Relaxed structures from a DFT study of Cl on O's site in amorphous In-Ga oxide (In:Ga = 2:1)

They can include metastable forms and reference structures, such as a clean host or a free molecule. Learned potentials proposed many of the starting structures, and made any amorphous part.

A periodic cell (ClGa24In48O107, charge +1), relaxed in r2SCAN:
180
Lattice="13.1881 0 0 0 13.1881 0 0 0 13.1881" pbc="T T T"
O 1.076 4.394 0.008
In 8.282 1.018 0.185
O 12.011 10.42 0.156
In 0.846 10.913 0.182
In 2.501 0.965 0.267
O 7.446 7.484 0.405
O 10.348 12.951 0.381
O 2.651 11.98 0.471
O 10.451 8.183 0.64
Ga 4.345 11.241 0.757
O 3.614 3.507 0.878
In 11.929 1.027 1.039
In 9.931 4.135 1.039
O 2.519 6.801 0.999
Ga 8.726 8.604 1.038
O 8.165 10.346 0.974
O 11.821 3.152 1.233
Ga 0.737 6.978 1.167
O 6.379 1.995 1.27
O 0.78 0.787 1.425
O 7.502 4.848 1.466
O 0.448 8.767 1.46
Ga 0.194 4.033 1.6
Ga 11.757 9.265 1.564
O 9.006 2.441 1.788
O 7.822 13.076 1.919
O 5.548 8.454 1.988
O 3.65 0.823 2.074
In 9.475 11.892 2.121
O 12.937 5.804 2.155
In 5.792 0.267 2.425
Ga 7.098 3.294 2.399
O 5.178 11.416 2.384
In 6.813 6.682 2.458
O 0.624 11.263 2.518
O 4.809 5.906 2.612
In 3.626 7.54 2.686
O 10.082 5.355 2.756
O 8.274 8.283 2.822
O 10.928 10.492 2.79
O 10.981 0.25 2.921
In 3.345 2.869 2.938
In 6.747 10.059 2.869
O 1.282 3.582 2.965
O 3.007 9.462 3.093
In 1.93 12.964 3.056
O 11.738 8.136 3.21
O 5.419 3.375 3.425
Ga 11.489 6.29 3.502
In 0.939 9.276 3.496
In 9.669 1.767 3.662
O 8.49 10.814 3.834
In 9.871 8.895 4.031
In 12.198 11.94 3.958
O 7.954 3.095 4.101
O 1.837 7.254 4.077
Ga 5.033 5.151 4.311
O 6.983 5.787 4.303
In 1.302 5.153 4.359
O 0.447 0.085 4.537
O 5.764 0.564 4.462
O 2.696 1.421 4.475
Ga 3.871 10.182 4.535
O 3.243 4.395 4.588
In 8.954 4.995 4.606
O 10.604 3.357 4.702
O 5.638 9.834 4.698
O 3.006 11.783 4.658
O 12.532 5.575 4.87
O 10.043 6.852 4.948
O 8.898 0.466 5.097
In 6.239 2.468 5.228
O 0.163 10.287 5.153
O 4.574 6.809 5.384
In 4.079 0.158 5.646
Ga 1.218 1.25 5.726
In 9.033 11.593 5.735
O 11.127 11.861 5.808
O 9.847 9.442 6.036
O 5.52 4.347 6.051
In 2.726 7.362 6.124
O 3.094 9.472 6.146
Ga 11.375 2.993 6.275
O 7.32 8.01 6.276
Ga 6.425 9.558 6.327
In 1.571 11.188 6.444
O 12.484 1.507 6.648
O 4.59 1.961 6.641
In 3.471 3.772 6.635
O 1.585 5.649 6.62
In 6.271 6.23 6.607
O 1.58 2.834 6.653
O 7.266 11.145 6.719
Ga 8.895 1.163 6.763
O 8.324 5.374 6.752
In 12.696 6.279 6.812
In 9.263 7.488 6.849
In 11.774 10.038 6.764
O 2.126 13.181 6.872
O 7.341 2.091 7.03
O 12.812 8.309 7.235
O 9.96 2.532 7.343
O 4.769 12.322 7.422
O 12.106 4.208 7.524
O 9.456 12.879 7.722
O 12.935 11.483 7.898
O 10.836 6.718 8.021
O 5.474 9.612 8.014
In 11.605 13.108 7.951
In 8.395 3.762 8.108
O 2.597 7.671 8.249
Ga 3.583 9.285 8.243
In 0.316 2.709 8.274
Ga 6.272 11.558 8.276
In 5.697 1.798 8.389
O 2.355 10.669 8.419
O 3.747 4.553 8.532
O 5.71 6.559 8.639
O 10.849 9.632 8.735
In 3.173 12.716 8.757
O 8.421 8.173 8.905
In 1.992 5.563 8.989
Ga 11.971 8.051 9.012
Ga 11.397 5.109 9.142
O 13.042 6.169 9.095
O 6.53 0.043 9.255
O 6.62 3.486 9.303
O 12.467 1.316 9.413
O 3.931 1.412 9.443
O 9.506 4.923 9.459
O 7.756 10.923 9.458
Ga 9.251 9.747 9.606
O 8.814 1.984 9.682
In 6.301 8.248 9.663
In 8.603 12.949 9.749
O 1.47 3.536 9.815
In 0.616 10.949 9.837
Ga 8.997 6.644 9.883
O 1.472 12.874 9.866
O 0.053 8.938 10.02
In 5.303 5.051 10.077
O 3.943 8.852 10.132
O 10.651 12.888 10.211
O 4.371 11.68 10.288
O 11.742 3.849 10.462
In 1.892 8.143 10.523
Ga 2.995 2.437 10.639
O 10.575 7.348 10.592
In 10.662 1.994 10.739
O 7.407 6.561 10.755
Ga 0.222 0.539 10.936
Ga 7.716 2.811 10.969
O 2.351 6.23 10.983
In 5.428 0.004 11.232
O 3.955 3.88 11.303
Ga 3.76 10.29 11.294
O 9.486 10.084 11.42
O 6.352 9.261 11.467
O 1.877 10.102 11.513
In 0.193 3.473 11.629
O 12.973 12.038 11.632
O 1.543 1.762 11.678
O 6.673 1.538 11.811
O 6.617 4.08 11.797
O 8.319 12.676 11.829
In 10.855 11.638 11.971
O 4.019 1.278 12.115
O 12.223 1.592 12.109
In 7.522 10.822 12.147
O 9.204 2.657 12.242
Cl 12.921 6.818 12.293
O 5.044 6.234 12.365
Ga 10.682 7.065 12.378
In 7.513 5.665 12.638
In 3.141 5.262 12.831
O 9.689 5.589 12.752
In 5.23 2.851 12.895
O 5.725 11.926 12.878
In 5.441 8.138 13.012
O 4.035 9.666 13.03

A periodic cell (ClGa24In48O107, charge +1), relaxed in HSE06:
180
Lattice="13.1881 0 0 0 13.1881 0 0 0 13.1881" pbc="T T T"
In 2.489 0.859 0.224
In 8.243 1.037 0.186
O 12.04 10.424 0.184
In 0.857 10.879 0.151
O 7.441 7.427 0.422
O 10.296 12.934 0.366
O 2.643 11.912 0.492
O 10.435 8.221 0.605
Ga 4.329 11.159 0.807
O 3.661 3.609 0.893
In 11.914 1.006 1.019
O 2.492 6.791 1.002
Ga 8.709 8.566 1.05
O 8.164 10.313 0.991
In 9.97 4.113 1.11
Ga 0.719 6.992 1.207
O 6.358 1.996 1.277
O 11.84 3.12 1.255
O 0.765 0.745 1.382
O 7.495 4.837 1.467
O 0.435 8.774 1.526
Ga 0.202 4.037 1.588
Ga 11.742 9.271 1.591
O 9.018 2.422 1.791
O 5.552 8.443 1.942
O 7.797 13.059 1.892
O 3.619 0.841 2.045
O 12.899 5.797 2.133
In 9.46 11.896 2.126
In 5.771 0.256 2.413
Ga 7.064 3.299 2.407
O 5.176 11.399 2.42
In 6.792 6.66 2.457
O 0.637 11.283 2.549
In 3.617 7.559 2.634
O 4.795 5.941 2.675
O 10.062 5.34 2.788
O 8.252 8.27 2.83
O 10.926 10.512 2.801
O 10.966 0.245 2.906
In 3.355 2.897 2.919
O 1.317 3.642 2.948
In 6.745 10.037 2.869
O 3.049 9.48 3.073
In 1.92 12.997 3.057
O 11.642 8.113 3.176
O 5.405 3.391 3.442
Ga 11.47 6.28 3.51
In 1.006 9.34 3.504
In 9.657 1.761 3.67
O 8.487 10.809 3.827
In 12.213 11.953 3.944
In 9.847 8.884 4.031
O 7.938 3.08 4.092
O 1.87 7.278 4.068
O 6.98 5.781 4.299
O 5.744 0.586 4.441
In 1.326 5.187 4.367
Ga 5.027 5.169 4.36
O 0.435 0.128 4.518
O 2.706 1.433 4.462
Ga 3.901 10.201 4.524
O 3.241 4.396 4.627
In 8.923 4.989 4.621
O 3.025 11.796 4.645
O 10.577 3.356 4.693
O 5.654 9.793 4.696
O 12.55 5.597 4.858
O 10.022 6.836 4.963
O 8.927 0.466 5.128
In 6.236 2.47 5.235
O 0.186 10.293 5.159
O 4.591 6.783 5.481
In 4.083 0.165 5.649
Ga 1.249 1.261 5.717
In 9.044 11.592 5.717
O 11.142 11.863 5.804
O 9.861 9.445 6.022
O 5.532 4.335 6.073
In 2.74 7.373 6.136
O 3.102 9.48 6.116
Ga 11.356 3.016 6.262
O 7.318 7.984 6.324
Ga 6.441 9.54 6.328
In 1.607 11.178 6.444
O 12.482 1.541 6.596
O 4.606 1.954 6.647
O 1.564 5.69 6.612
O 1.594 2.815 6.693
In 3.481 3.753 6.658
In 6.268 6.207 6.68
O 7.274 11.145 6.678
Ga 8.895 1.167 6.796
O 8.311 5.359 6.767
In 12.685 6.277 6.806
In 9.265 7.481 6.844
In 11.787 10.022 6.757
O 2.134 13.169 6.856
O 7.336 2.084 7.038
O 12.792 8.293 7.225
O 9.944 2.562 7.328
O 4.766 12.302 7.411
O 12.109 4.206 7.507
O 9.52 12.906 7.754
In 11.662 13.107 7.764
O 12.953 11.467 7.865
O 10.823 6.726 8.028
O 5.504 9.609 8.016
In 8.386 3.763 8.131
O 2.63 7.692 8.247
Ga 6.299 11.577 8.24
In 0.288 2.685 8.28
Ga 3.622 9.296 8.251
In 5.698 1.81 8.409
O 2.389 10.675 8.407
O 3.73 4.613 8.517
O 5.785 6.541 8.721
O 10.875 9.643 8.741
In 3.2 12.72 8.771
O 8.458 8.199 8.91
In 1.954 5.541 8.984
Ga 11.98 8.047 9.014
Ga 11.4 5.082 9.13
O 13.025 6.15 9.078
O 6.523 0.05 9.236
O 12.44 1.227 9.343
O 6.593 3.511 9.306
O 3.892 1.444 9.382
O 7.791 10.952 9.388
O 9.519 4.939 9.46
Ga 9.27 9.79 9.589
O 8.779 2.013 9.677
In 6.368 8.25 9.682
O 1.448 3.505 9.806
In 0.642 10.933 9.803
O 1.474 12.848 9.842
In 8.586 12.96 9.765
Ga 9.063 6.678 9.874
O 0.102 8.929 9.976
In 5.253 5.067 10.129
O 3.96 8.886 10.134
O 4.366 11.729 10.347
O 11.756 3.776 10.407
O 10.546 12.971 10.408
In 1.94 8.15 10.484
O 10.633 7.355 10.611
Ga 2.995 2.387 10.653
In 10.625 1.965 10.754
O 7.541 6.653 10.841
Ga 0.195 0.506 10.886
Ga 7.679 2.845 10.961
O 2.295 6.228 10.954
O 3.919 3.856 11.303
Ga 3.766 10.308 11.309
In 5.526 13.155 11.309
O 9.474 10.171 11.403
O 6.38 9.269 11.469
O 1.885 10.092 11.508
In 0.188 3.422 11.609
O 12.978 12.001 11.591
O 1.531 1.708 11.656
O 6.594 1.636 11.808
O 6.606 4.151 11.796
O 8.006 12.731 11.795
In 10.901 11.622 11.997
O 4.014 1.251 12.111
O 12.222 1.575 12.09
O 9.161 2.641 12.234
O 4.937 6.276 12.224
In 7.523 10.809 12.205
Cl 12.961 6.874 12.314
Ga 10.73 7.059 12.394
In 7.657 5.63 12.636
In 3.096 5.274 12.795
O 9.79 5.556 12.809
In 5.197 2.875 12.895
O 5.681 11.871 12.942
In 5.461 8.1 12.964
O 4.042 9.618 13.023
O 1.05 4.368 13.163

A periodic cell (Ga24In48O108), relaxed in r2SCAN:
180
Lattice="13.1881 0 0 0 13.1881 0 0 0 13.1881" pbc="T T T"
In 2.482 0.891 0.205
In 8.305 0.98 0.235
O 7.508 7.381 0.347
O 11.955 10.594 0.333
In 0.759 11.214 0.369
O 2.801 11.96 0.354
O 10.237 12.903 0.497
O 10.557 8.184 0.58
O 2.439 6.946 0.748
Ga 4.44 11.185 0.778
O 3.717 3.604 0.928
Ga 8.801 8.538 0.939
Ga 0.609 6.993 0.966
O 8.194 10.28 0.951
In 11.872 0.953 1.065
In 10.012 4.071 1.103
O 0.707 0.388 1.238
O 6.387 1.989 1.325
O 11.87 3.062 1.284
Ga 0.229 4.019 1.417
O 7.579 4.803 1.442
O 0.389 8.747 1.506
Ga 11.752 9.284 1.619
O 9.036 2.385 1.839
O 5.616 8.436 1.858
O 7.78 13.013 1.943
O 12.924 5.77 2.038
O 3.589 0.874 2.062
In 9.454 11.838 2.19
Ga 7.138 3.287 2.433
In 6.822 6.649 2.368
In 3.621 7.628 2.403
O 5.213 11.388 2.429
In 5.782 0.264 2.469
O 4.765 5.958 2.563
O 0.678 11.271 2.608
O 8.322 8.235 2.746
O 1.345 3.603 2.788
O 10.074 5.303 2.801
O 3.044 9.551 2.818
In 6.795 9.983 2.831
In 3.391 2.892 2.941
O 10.929 10.472 2.907
O 10.98 0.21 2.982
In 1.918 13.043 3.103
O 11.656 8.072 3.206
O 5.447 3.438 3.433
Ga 11.521 6.239 3.412
In 1.037 9.3 3.484
In 9.704 1.749 3.716
O 1.915 7.272 3.904
O 8.461 10.766 3.875
In 12.192 11.927 4.038
In 9.847 8.83 4.05
O 7.975 3.097 4.153
In 1.347 5.207 4.154
O 6.987 5.808 4.236
Ga 5.041 5.236 4.294
Ga 3.897 10.298 4.262
O 0.381 0.197 4.507
O 5.732 0.631 4.488
O 2.663 1.493 4.515
O 3.115 11.915 4.508
O 3.234 4.425 4.566
In 8.931 5.011 4.649
O 10.67 3.317 4.729
O 5.604 9.781 4.662
O 12.598 5.553 4.759
O 10.018 6.821 5.031
O 8.86 0.443 5.101
O 0.097 10.276 5.114
In 6.205 2.53 5.262
O 4.642 6.836 5.376
In 4.06 0.194 5.69
O 2.849 9.55 5.682
Ga 1.197 1.241 5.788
In 8.998 11.568 5.78
In 2.778 7.473 5.946
O 11.095 11.844 5.911
O 5.482 4.388 6.046
O 9.831 9.424 6.046
Ga 11.379 2.922 6.325
Ga 6.295 9.562 6.345
O 7.233 8.041 6.486
In 1.575 11.08 6.463
In 3.402 3.807 6.638
O 1.639 5.723 6.556
Ga 8.837 1.209 6.738
O 4.543 2.013 6.666
In 6.19 6.236 6.724
In 12.728 6.216 6.698
In 11.808 9.925 6.732
O 7.177 11.141 6.712
O 12.461 1.437 6.758
O 1.562 2.767 6.798
O 8.248 5.396 6.784
O 2.13 13.089 6.823
In 9.245 7.496 6.912
O 7.269 2.088 7.083
O 12.947 8.213 7.205
O 9.863 2.612 7.313
O 12.152 4.169 7.518
O 4.8 12.476 7.548
O 9.36 12.948 7.714
O 12.981 11.37 7.845
O 10.942 6.635 7.943
O 2.936 7.665 8.009
In 11.561 12.948 7.973
In 8.313 3.796 8.139
O 5.413 9.66 8.152
Ga 6.292 11.565 8.323
In 5.609 1.716 8.425
In 0.262 2.617 8.425
O 2.391 10.637 8.434
O 3.826 4.674 8.5
Ga 3.575 9.23 8.654
O 10.978 9.444 8.657
In 2.159 5.849 8.792
O 5.857 6.577 8.794
In 3.075 12.722 8.81
O 8.678 8.2 8.93
Ga 11.363 5.099 9.026
Ga 12.114 7.949 9.014
O 13.145 6.115 9.197
O 6.522 0.016 9.393
O 6.602 3.407 9.38
O 7.811 10.898 9.45
O 12.152 1.308 9.501
O 3.832 1.421 9.498
O 9.51 4.921 9.459
In 6.667 8.306 9.584
Ga 9.568 10.067 9.633
O 1.224 12.959 9.688
In 8.661 12.991 9.749
O 8.93 1.972 9.832
O 1.501 3.61 9.769
O 10.554 11.936 9.832
In 0.538 10.946 9.857
Ga 9.213 6.712 9.956
O 0.146 8.906 10.013
In 5.295 5.087 10.188
O 3.514 8.803 10.449
O 11.857 4.058 10.488
O 4.111 11.71 10.466
O 10.885 7.203 10.584
Ga 2.849 2.481 10.677
In 10.706 2.396 10.94
O 7.664 6.644 10.868
Ga 0.093 0.608 10.99
Ga 7.669 2.791 10.995
O 2.139 6.165 10.968
In 0.409 4.907 11.179
O 3.928 3.859 11.326
In 1.538 8.107 11.285
In 5.368 13.166 11.293
O 6.37 9.295 11.355
O 9.523 9.976 11.5
Ga 3.483 10.339 11.494
O 12.914 12.031 11.595
O 1.481 1.676 11.698
O 6.632 4.141 11.835
O 1.638 10.137 11.844
O 8.521 12.661 11.81
O 6.724 1.488 11.888
In 10.819 11.661 12.027
O 11.899 1.26 12.148
O 4.914 6.282 12.133
In 7.594 10.809 12.103
O 4.058 1.314 12.176
O 9.136 2.847 12.354
Ga 11.109 7.027 12.4
O 12.979 6.927 12.454
In 7.888 5.553 12.61
O 10.023 5.572 12.816
In 5.54 8.098 12.832
In 5.263 2.861 12.928
In 3.187 5.24 12.874
O 5.835 11.891 12.89
O 1.114 4.46 13.061
O 4.108 9.611 13.081

A periodic cell (Ga24In48O108), relaxed in HSE06:
180
Lattice="13.1881 0 0 0 13.1881 0 0 0 13.1881" pbc="T T T"
In 2.494 0.836 0.193
In 8.322 0.98 0.231
O 11.976 10.59 0.347
O 2.829 11.927 0.322
O 7.502 7.357 0.354
In 0.76 11.224 0.398
O 10.256 12.892 0.49
O 10.543 8.205 0.554
O 2.431 6.934 0.762
Ga 4.477 11.175 0.761
O 3.766 3.657 0.94
Ga 8.79 8.522 0.942
O 8.194 10.266 0.945
Ga 0.606 7.019 0.985
In 11.882 0.948 1.051
In 10.039 4.054 1.118
O 0.702 0.335 1.204
O 11.898 3.054 1.28
O 6.376 1.99 1.351
Ga 0.242 4.037 1.402
O 7.557 4.802 1.445
O 0.377 8.745 1.589
Ga 11.741 9.281 1.632
O 9.055 2.38 1.833
O 5.62 8.433 1.84
O 7.8 13.02 1.928
O 12.903 5.773 2.012
O 3.559 0.892 2.053
In 9.462 11.835 2.179
Ga 7.113 3.303 2.444
In 6.804 6.642 2.367
In 3.62 7.639 2.379
O 5.257 11.402 2.401
In 5.812 0.268 2.485
O 4.758 5.989 2.605
O 0.713 11.283 2.627
O 8.3 8.233 2.746
O 1.373 3.66 2.771
O 10.075 5.262 2.82
O 3.08 9.559 2.81
In 6.795 9.969 2.826
In 3.393 2.91 2.934
O 10.929 10.479 2.913
O 10.983 0.211 2.972
In 1.928 13.056 3.114
O 11.563 8.043 3.169
Ga 11.517 6.22 3.39
O 5.43 3.448 3.452
In 1.094 9.343 3.516
In 9.701 1.745 3.709
O 1.936 7.285 3.899
O 8.453 10.768 3.858
In 9.821 8.812 4.049
In 12.19 11.937 4.037
O 7.964 3.094 4.145
In 1.363 5.233 4.162
O 6.981 5.796 4.223
Ga 5.035 5.247 4.319
Ga 3.909 10.314 4.259
O 0.382 0.206 4.497
O 5.728 0.657 4.487
O 2.667 1.499 4.513
O 3.177 11.947 4.473
O 3.225 4.428 4.596
In 8.909 5.009 4.65
O 10.657 3.288 4.74
O 12.613 5.586 4.746
O 5.605 9.783 4.671
O 9.976 6.807 5.046
O 8.867 0.446 5.104
O 0.084 10.293 5.116
In 6.202 2.545 5.27
O 4.649 6.829 5.421
O 2.779 9.565 5.613
In 4.067 0.204 5.694
Ga 1.21 1.235 5.781
In 8.993 11.57 5.752
In 2.791 7.494 5.93
O 11.078 11.836 5.898
O 9.818 9.415 6.028
O 5.478 4.387 6.061
Ga 11.365 2.91 6.335
Ga 6.306 9.557 6.351
O 1.623 5.779 6.549
O 7.215 8.025 6.512
In 1.542 11.075 6.485
Ga 8.831 1.208 6.741
O 4.546 2.013 6.679
In 3.402 3.796 6.651
In 12.719 6.228 6.689
In 11.78 9.934 6.723
O 7.188 11.135 6.706
O 12.45 1.432 6.765
O 1.565 2.754 6.798
O 8.22 5.379 6.792
In 6.179 6.224 6.763
O 2.134 13.068 6.806
In 9.231 7.488 6.911
O 7.262 2.08 7.083
O 12.905 8.223 7.19
O 9.844 2.617 7.314
O 12.153 4.161 7.511
O 4.811 12.487 7.556
O 9.37 12.964 7.724
O 12.953 11.372 7.846
O 10.943 6.629 7.938
O 2.958 7.708 7.982
In 11.553 12.959 7.979
In 8.306 3.793 8.146
O 5.425 9.67 8.164
Ga 6.308 11.562 8.318
In 5.615 1.693 8.427
In 0.261 2.612 8.409
O 2.394 10.645 8.415
O 3.782 4.701 8.493
O 10.949 9.443 8.642
Ga 3.587 9.255 8.675
In 2.159 5.922 8.763
O 5.857 6.553 8.83
In 3.078 12.715 8.812
O 8.675 8.155 8.917
Ga 11.376 5.098 9.016
Ga 12.096 7.958 8.995
O 13.158 6.112 9.166
O 6.522 0.006 9.406
O 6.602 3.388 9.385
O 9.524 4.912 9.44
O 7.833 10.912 9.435
O 12.165 1.309 9.497
O 3.846 1.404 9.507
In 6.697 8.269 9.597
Ga 9.587 10.119 9.635
O 1.227 12.935 9.684
O 1.491 3.543 9.782
O 10.554 11.945 9.835
In 8.664 12.999 9.76
O 8.94 1.965 9.855
In 0.52 10.952 9.851
Ga 9.233 6.695 9.953
O 0.138 8.921 9.983
In 5.275 5.065 10.201
O 11.86 4.072 10.491
O 3.458 8.831 10.455
O 4.071 11.723 10.497
O 10.899 7.186 10.586
Ga 2.853 2.455 10.687
In 10.714 2.409 10.944
O 2.111 6.181 10.938
O 7.705 6.628 10.89
Ga 0.092 0.601 10.984
Ga 7.666 2.781 11.007
In 0.445 4.866 11.141
O 3.915 3.853 11.328
In 1.486 8.109 11.281
In 5.365 13.166 11.296
O 6.419 9.268 11.352
O 9.536 10.002 11.494
Ga 3.43 10.352 11.523
O 12.9 12.027 11.577
O 1.503 1.623 11.706
O 6.631 4.139 11.841
O 8.52 12.662 11.812
O 6.726 1.484 11.909
O 1.6 10.113 11.888
In 10.834 11.648 12.037
O 11.906 1.274 12.14
O 4.886 6.295 12.113
In 7.61 10.808 12.105
O 4.073 1.318 12.191
O 9.142 2.845 12.352
Ga 11.117 7.023 12.406
O 12.987 6.979 12.477
In 7.907 5.534 12.622
In 5.553 8.091 12.814
In 5.268 2.86 12.941
In 3.184 5.245 12.871
O 10.036 5.566 12.85
O 5.851 11.874 12.855
O 1.117 4.46 13.035
O 4.136 9.607 13.065

A periodic cell (ClGa24In48O107, charge -1), relaxed in r2SCAN:
180
Lattice="13.1881 0 0 0 13.1881 0 0 0 13.1881" pbc="T T T"
In 3.298 5.321 0.067
In 8.362 1.009 0.194
O 12.026 10.357 0.151
In 0.859 10.868 0.188
In 2.402 0.963 0.259
O 7.499 7.518 0.447
O 2.641 12.008 0.446
O 10.374 12.872 0.389
O 10.448 8.162 0.614
O 11.977 3.39 0.687
Ga 4.363 11.342 0.753
In 9.942 4.139 0.923
In 11.771 1.177 1.04
O 3.812 3.546 1.037
Ga 8.761 8.687 1.019
O 8.163 10.417 0.981
Ga 1.051 7.039 1.054
O 6.479 2.072 1.288
O 0.669 0.833 1.425
Ga 0.26 4.148 1.446
O 0.526 8.773 1.419
O 7.606 4.805 1.461
Ga 11.803 9.186 1.539
O 9.719 2.189 1.597
O 2.452 6.279 2.041
O 7.924 0.031 2.052
O 3.582 0.866 2.092
O 13.018 5.898 2.058
O 5.651 8.525 2.085
In 9.527 11.882 2.124
In 5.815 0.353 2.441
Ga 6.816 3.478 2.434
O 5.226 11.509 2.374
O 5.043 5.907 2.513
In 6.98 6.726 2.492
O 0.643 11.28 2.516
O 10.163 5.282 2.699
O 8.354 8.343 2.817
O 10.958 10.443 2.777
O 1.166 3.544 2.884
In 6.787 10.145 2.904
O 10.996 0.168 2.978
In 3.197 2.862 2.983
In 3.869 7.581 2.959
O 3.071 9.483 3.044
In 1.853 13.034 3.068
O 11.763 8.104 3.165
Ga 11.543 6.267 3.438
O 5.281 3.38 3.491
In 0.987 9.335 3.472
In 9.553 1.652 3.597
In 1.329 5.441 3.846
O 7.895 3.038 3.916
O 8.529 10.858 3.851
In 9.952 8.887 4.022
In 12.197 11.909 3.99
Ga 4.928 5.171 4.235
O 7.063 5.724 4.295
O 1.616 7.494 4.325
O 5.713 0.648 4.473
O 2.583 1.507 4.537
O 3.111 4.52 4.536
Ga 3.869 10.31 4.475
O 0.435 0.05 4.615
In 9.027 4.924 4.556
O 3.036 11.917 4.562
O 10.505 3.269 4.685
O 5.638 9.948 4.71
O 12.629 5.566 4.791
O 10.052 6.818 4.893
O 4.509 6.959 5.033
O 8.867 0.447 5.128
O 0.123 10.302 5.142
In 6.194 2.542 5.253
In 4.011 0.26 5.655
Ga 1.128 1.262 5.826
In 9.059 11.588 5.773
O 11.144 11.848 5.888
O 5.375 4.475 5.993
O 9.868 9.424 6.021
O 3.047 9.625 6.031
In 2.703 7.463 6.071
Ga 11.349 2.965 6.241
O 7.297 8.055 6.19
Ga 6.414 9.618 6.333
In 6.297 6.26 6.486
In 1.564 11.168 6.451
O 12.443 1.505 6.639
O 4.516 2.095 6.621
In 3.286 3.917 6.641
O 8.306 5.333 6.7
O 7.274 11.187 6.744
Ga 8.877 1.168 6.779
O 1.551 2.77 6.839
In 12.773 6.229 6.768
In 9.238 7.471 6.797
In 11.802 9.976 6.791
O 1.68 5.68 6.871
O 2.122 13.152 6.894
O 7.299 2.09 6.998
O 9.927 2.555 7.337
O 12.885 8.266 7.268
O 12.05 4.229 7.446
O 4.823 12.533 7.481
O 9.451 12.891 7.728
O 10.778 6.721 7.935
O 12.977 11.413 7.921
In 11.639 13.05 7.914
O 3.189 7.606 8.006
O 5.501 9.716 8.034
In 8.353 3.758 8.095
In 5.614 1.705 8.34
Ga 6.282 11.581 8.317
In 0.233 2.855 8.416
Ga 3.647 9.304 8.361
O 2.393 10.636 8.444
O 5.847 6.488 8.546
O 3.718 4.495 8.613
O 10.842 9.577 8.727
In 3.151 12.723 8.791
O 8.332 8.18 8.883
In 2.12 5.853 9.04
Ga 11.979 7.977 9.028
Ga 11.303 5.112 9.078
O 12.861 6.178 9.121
O 6.536 0.042 9.318
O 6.604 3.38 9.271
O 12.531 1.226 9.36
O 9.438 4.933 9.46
O 7.782 10.921 9.486
O 3.914 1.435 9.56
Ga 9.259 9.677 9.638
O 8.806 1.948 9.656
In 6.22 8.217 9.687
In 8.619 12.918 9.753
O 1.436 3.678 9.923
Ga 8.869 6.644 9.866
In 0.646 10.818 9.875
O 1.5 12.748 9.94
In 5.335 4.955 9.955
O 13.181 8.857 10.143
O 4.037 8.78 10.191
O 10.671 12.841 10.181
O 11.776 3.714 10.267
O 4.359 11.645 10.316
Ga 2.928 2.626 10.627
O 10.389 7.432 10.576
In 10.668 1.915 10.668
O 7.272 6.541 10.743
Ga 0.234 0.48 10.92
In 1.756 7.866 10.894
Ga 7.712 2.764 10.957
In 5.334 0.054 11.235
Ga 3.729 10.229 11.307
O 3.933 4.019 11.385
O 9.484 10.086 11.442
O 6.425 9.236 11.518
O 1.512 1.758 11.642
O 1.882 10.012 11.552
O 12.986 11.976 11.636
In 0.084 3.455 11.73
O 6.61 4.066 11.738
O 6.672 1.515 11.842
O 8.38 12.696 11.843
In 10.892 11.603 11.972
O 12.18 1.49 12.055
In 7.519 10.867 12.115
O 3.992 1.321 12.214
O 9.201 2.643 12.196
Cl 12.664 6.41 12.282
Ga 10.565 7.044 12.334
O 9.528 5.589 12.681
In 7.362 5.695 12.657
O 5.135 6.267 12.677
O 2.221 7.126 12.8
In 5.245 2.851 12.871
O 5.76 12.018 12.892
O 1.312 4.329 13.132
In 5.485 8.227 13.12
O 4.096 9.745 13.071
